Relaxed crystal structures

LiZr2N3 (P3112), relaxed in r2SCAN:
{"group": "P3_112", "cell": {"a": 5.592, "c": 15.615}, "sites": [["Li", "3a", 0.4443, 0.5557, "1/3"], ["Li", "3a", 0.7832, 0.2168, "1/3"], ["Zr", "3a", 0.1068, 0.8932, "1/3"], ["Zr", "3b", 0.115, 0.885, "5/6"], ["Zr", "3b", 0.4442, 0.5558, "5/6"], ["Zr", "3b", 0.775, 0.225, "5/6"], ["N", "6c", 0.1115, 0.2042, 0.4203], ["N", "6c", 0.4286, 0.889, 0.4237], ["N", "6c", 0.795, 0.5727, 0.4233]]}

NaLiZr4N6 (P3112), relaxed in r2SCAN:
{"group": "P3_112", "cell": {"a": 5.635, "c": 15.817}, "sites": [["Li", "3a", 0.4438, 0.5562, "1/3"], ["Na", "3a", 0.777, 0.223, "1/3"], ["Zr", "3a", 0.1063, 0.8937, "1/3"], ["Zr", "3b", 0.1149, 0.8851, "5/6"], ["Zr", "3b", 0.4438, 0.5562, "5/6"], ["Zr", "3b", 0.777, 0.223, "5/6"], ["N", "6c", 0.1165, 0.2022, 0.4213], ["N", "6c", 0.4245, 0.8861, 0.4252], ["N", "6c", 0.7981, 0.5785, 0.4245]]}

NaLiHfZr3N6 (P3112), relaxed in PBEsol:
{"group": "P3_112", "cell": {"a": 5.594, "c": 15.627}, "sites": [["Li", "3a", 0.4441, 0.5559, "1/3"], ["Na", "3a", 0.7775, 0.2225, "1/3"], ["Hf", "3a", 0.107, 0.893, "1/3"], ["Zr", "3b", 0.1147, 0.8853, "5/6"], ["Zr", "3b", 0.4439, 0.5561, "5/6"], ["Zr", "3b", 0.7768, 0.2232, "5/6"], ["N", "6c", 0.1167, 0.202, 0.4209], ["N", "6c", 0.4233, 0.8856, 0.4242], ["N", "6c", 0.7985, 0.5794, 0.4236]]}

NaLiHfZr3N6 (P3112), relaxed in r2SCAN:
{"group": "P3_112", "cell": {"a": 5.629, "c": 15.699}, "sites": [["Li", "3a", 0.4442, 0.5558, "1/3"], ["Na", "3a", 0.7774, 0.2226, "1/3"], ["Hf", "3a", 0.1069, 0.8931, "1/3"], ["Zr", "3b", 0.1147, 0.8853, "5/6"], ["Zr", "3b", 0.4439, 0.5561, "5/6"], ["Zr", "3b", 0.7771, 0.2229, "5/6"], ["N", "6c", 0.1168, 0.2009, 0.4207], ["N", "6c", 0.423, 0.886, 0.4244], ["N", "6c", 0.7998, 0.5803, 0.4238]]}

LiZr2N3 (C2/c), relaxed in r2SCAN:
{"group": "C2/c", "cell": {"a": 5.677, "b": 9.473, "c": 5.612, "beta": 111.46}, "sites": [["Li", "4e", 0, 0.0867, 0.25], ["Zr", "4e", 0, 0.4129, 0.25], ["Zr", "4e", 0, 0.759, 0.25], ["N", "4d", 0.25, 0.25, 0.5], ["N", "8f", 0.2217, 0.5925, 0.508]]}
